Relaxed structures from a DFT study of CCHCHCHC adsorbed on Al/Sc-terminated Al3Sc(111)

They can include metastable forms and reference structures, such as a clean host or a free molecule. Learned potentials proposed many of the starting structures, and made any amorphous part.

A slab (Al48C5H3Sc16), relaxed in rev-vdW-DF2 with the first 32 atoms held:
72
Lattice="11.5808 0 0 -5.7904 10.0292 0 0 0 25" pbc="T T F"
Sc 0 0 6
Al 2.895 0 6
Sc 5.79 0 6
Al 8.686 0 6
Al -1.448 2.507 6
Al 1.448 2.507 6
Al 4.343 2.507 6
Al 7.238 2.507 6
Sc -2.895 5.015 6
Al 0 5.015 6
Sc 2.895 5.015 6
Al 5.79 5.015 6
Al -4.343 7.522 6
Al -1.448 7.522 6
Al 1.448 7.522 6
Al 4.343 7.522 6
Al 1.448 0.836 8.364
Al 4.343 0.836 8.364
Al 7.238 0.836 8.364
Al 10.133 0.836 8.364
Sc 0 3.343 8.364
Al 2.895 3.343 8.364
Sc 5.79 3.343 8.364
Al 8.686 3.343 8.364
Al -1.448 5.85 8.364
Al 1.448 5.85 8.364
Al 4.343 5.85 8.364
Al 7.238 5.85 8.364
Sc -2.895 8.358 8.364
Al 0 8.358 8.364
Sc 2.895 8.358 8.364
Al 5.79 8.358 8.364
Sc 2.897 1.673 10.702
Sc 8.674 1.698 10.686
Al 7.222 4.175 10.741
Al -2.882 6.704 10.74
Al 2.88 6.719 10.733
Sc 5.788 6.684 10.737
Al 0 1.69 10.806
Al 5.782 1.736 10.762
Al -1.421 4.152 10.751
Al 1.43 4.156 10.775
Al 4.338 4.176 10.751
Sc 0.01 6.686 10.778
Al -4.319 9.165 10.827
Al -1.465 9.184 10.767
Al 1.468 9.203 10.752
Al 4.309 9.191 10.793
Sc 5.774 0.043 13.042
Sc -2.885 5.01 13.035
Al -0.05 4.906 13.148
Al 5.841 4.94 13.101
Sc 2.884 5.112 13.141
Al 4.354 7.531 13.144
Al 2.931 0.073 13.21
Al 8.612 0.072 13.17
Al 7.222 2.536 13.25
Sc 5.787 9.978 13.189
Al -1.443 2.517 13.256
Al 1.439 2.522 13.278
Al 4.352 2.55 13.271
Al -4.241 7.507 13.34
Al -1.477 7.565 13.269
Al 1.346 7.615 13.306
C 2.88 6.88 14.399
C 5.788 8.189 14.437
C 3.103 7.191 15.751
C 5.507 7.974 15.786
H 2.242 7.081 16.429
C 4.283 7.606 16.39
H 6.337 8.109 16.498
H 4.255 7.641 17.481

A slab (Al48C5H3Sc16), relaxed in rev-vdW-DF2 with the first 32 atoms held:
72
Lattice="11.5808 0 0 -5.7904 10.0292 0 0 0 25" pbc="T T F"
Sc 0 0 6
Al 2.895 0 6
Sc 5.79 0 6
Al 8.686 0 6
Al -1.448 2.507 6
Al 1.448 2.507 6
Al 4.343 2.507 6
Al 7.238 2.507 6
Sc -2.895 5.015 6
Al 0 5.015 6
Sc 2.895 5.015 6
Al 5.79 5.015 6
Al -4.343 7.522 6
Al -1.448 7.522 6
Al 1.448 7.522 6
Al 4.343 7.522 6
Al 1.448 0.836 8.364
Al 4.343 0.836 8.364
Al 7.238 0.836 8.364
Al 10.133 0.836 8.364
Sc 0 3.343 8.364
Al 2.895 3.343 8.364
Sc 5.79 3.343 8.364
Al 8.686 3.343 8.364
Al -1.448 5.85 8.364
Al 1.448 5.85 8.364
Al 4.343 5.85 8.364
Al 7.238 5.85 8.364
Sc -2.895 8.358 8.364
Al 0 8.358 8.364
Sc 2.895 8.358 8.364
Al 5.79 8.358 8.364
Sc 8.685 1.661 10.703
Al 4.353 4.172 10.744
Sc 0.001 6.685 10.719
Al -4.321 9.2 10.749
Al -1.474 9.184 10.735
Al -0.008 1.706 10.761
Sc 2.906 1.679 10.763
Al 5.8 1.681 10.761
Al -1.439 4.158 10.756
Al 1.408 4.167 10.769
Al 7.172 4.157 10.812
Al -2.902 6.683 10.756
Al 2.891 6.714 10.763
Sc 5.791 6.705 10.761
Al 1.472 9.174 10.755
Al 4.304 9.185 10.751
Sc 11.549 0.01 13.038
Sc 2.897 5.012 13.047
Sc 8.658 4.952 13.097
Al -1.332 7.4 13.091
Sc -0.057 9.971 13.073
Al 2.877 0.256 13.244
Al 7.232 2.401 13.189
Al 10.131 2.483 13.239
Al 4.446 2.576 13.249
Al 1.509 7.518 13.245
Al 4.308 7.537 13.201
Al -4.151 7.604 13.163
Al 2.87 9.986 13.249
Al 1.36 2.543 13.292
Al -0.001 4.949 13.284
Al 5.754 4.974 13.393
C -2.562 8.574 14.185
C 7.197 6.008 14.38
C -2.543 8.252 15.597
C 7.691 6.098 15.67
C -3.086 7.148 16.232
H -2.013 8.951 16.261
H 7.413 5.317 16.397
H -2.897 7.068 17.306

A slab (Al48C5H3Sc16), relaxed in rev-vdW-DF2 with the first 32 atoms held:
72
Lattice="11.5808 0 0 -5.7904 10.0292 0 0 0 25" pbc="T T F"
Sc 0 0 6
Al 2.895 0 6
Sc 5.79 0 6
Al 8.686 0 6
Al -1.448 2.507 6
Al 1.448 2.507 6
Al 4.343 2.507 6
Al 7.238 2.507 6
Sc -2.895 5.015 6
Al 0 5.015 6
Sc 2.895 5.015 6
Al 5.79 5.015 6
Al -4.343 7.522 6
Al -1.448 7.522 6
Al 1.448 7.522 6
Al 4.343 7.522 6
Al 1.448 0.836 8.364
Al 4.343 0.836 8.364
Al 7.238 0.836 8.364
Al 10.133 0.836 8.364
Sc 0 3.343 8.364
Al 2.895 3.343 8.364
Sc 5.79 3.343 8.364
Al 8.686 3.343 8.364
Al -1.448 5.85 8.364
Al 1.448 5.85 8.364
Al 4.343 5.85 8.364
Al 7.238 5.85 8.364
Sc -2.895 8.358 8.364
Al 0 8.358 8.364
Sc 2.895 8.358 8.364
Al 5.79 8.358 8.364
Al 0.008 1.717 10.746
Sc 2.886 1.665 10.733
Al -1.409 4.174 10.746
Al 1.429 4.172 10.738
Sc -0.015 6.685 10.733
Sc 5.773 6.679 10.73
Al -1.477 9.181 10.743
Al 5.787 1.701 10.768
Sc 8.713 1.692 10.807
Al 4.373 4.153 10.768
Al 7.22 4.17 10.758
Al -2.913 6.722 10.762
Al 2.882 6.732 10.772
Al -4.33 9.167 10.751
Al 1.466 9.183 10.761
Al 4.325 9.187 10.754
Sc 2.921 5.029 13.034
Sc -0.028 10.018 13.049
Sc -0.016 0.05 13.092
Sc -2.86 4.976 13.097
Al -2.879 9.948 13.148
Al 7.125 2.502 13.211
Al 1.554 2.552 13.217
Al 0.093 5.081 13.224
Al -1.501 7.579 13.164
Al 2.832 9.934 13.209
Al 4.348 2.53 13.277
Al 10.079 2.478 13.327
Al 5.773 5.006 13.299
Al -4.334 7.529 13.261
Al 1.456 7.522 13.29
Al 4.33 7.513 13.293
C 0.109 1.731 14.416
C -1.341 4.244 14.418
C 0.301 2.106 15.755
C -0.923 4.217 15.758
H 1.068 1.552 16.318
H -1.03 5.154 16.326
C -0.289 3.173 16.445
H -0.051 3.31 17.501

A slab (Al48C5H3Sc16), relaxed in rev-vdW-DF2 with the first 32 atoms held:
72
Lattice="11.5808 0 0 -5.7904 10.0292 0 0 0 25" pbc="T T F"
Sc 0 0 6
Al 2.895 0 6
Sc 5.79 0 6
Al 8.686 0 6
Al -1.448 2.507 6
Al 1.448 2.507 6
Al 4.343 2.507 6
Al 7.238 2.507 6
Sc -2.895 5.015 6
Al 0 5.015 6
Sc 2.895 5.015 6
Al 5.79 5.015 6
Al -4.343 7.522 6
Al -1.448 7.522 6
Al 1.448 7.522 6
Al 4.343 7.522 6
Al 1.448 0.836 8.364
Al 4.343 0.836 8.364
Al 7.238 0.836 8.364
Al 10.133 0.836 8.364
Sc 0 3.343 8.364
Al 2.895 3.343 8.364
Sc 5.79 3.343 8.364
Al 8.686 3.343 8.364
Al -1.448 5.85 8.364
Al 1.448 5.85 8.364
Al 4.343 5.85 8.364
Al 7.238 5.85 8.364
Sc -2.895 8.358 8.364
Al 0 8.358 8.364
Sc 2.895 8.358 8.364
Al 5.79 8.358 8.364
Sc 2.897 1.659 10.708
Sc 8.678 1.684 10.709
Al 1.431 4.165 10.738
Al 4.336 4.194 10.729
Al 2.895 6.739 10.74
Sc 5.782 6.693 10.732
Al -0.011 1.691 10.777
Al 5.787 1.694 10.759
Al -1.421 4.151 10.788
Al 7.179 4.164 10.798
Al -2.89 6.719 10.807
Sc 0.02 6.657 10.756
Al -4.344 9.185 10.757
Al -1.457 9.168 10.761
Al 1.446 9.208 10.77
Al 4.301 9.188 10.778
Sc 5.726 0.058 13.091
Al 1.438 2.52 13.099
Al 4.494 2.669 13.082
Sc 8.664 5 13.072
Sc 2.831 5.111 13.069
Al -2.898 9.663 13.122
Sc 5.778 10.022 13.088
Al 10.121 2.507 13.239
Al 1.479 7.673 13.151
Al 8.663 0.022 13.259
Al 7.244 2.519 13.282
Al 5.774 5.05 13.32
Al -1.412 7.471 13.315
Al 7.178 7.468 13.318
Al 4.3 7.584 13.271
Al -0.11 5.093 13.374
C 3.025 1.447 13.931
C 1.335 4.096 14.339
C 3.104 1.727 15.367
C 1.847 3.92 15.612
H 3.651 0.988 15.973
C 2.627 2.809 16.082
H 1.618 4.668 16.387
H 2.87 2.822 17.148
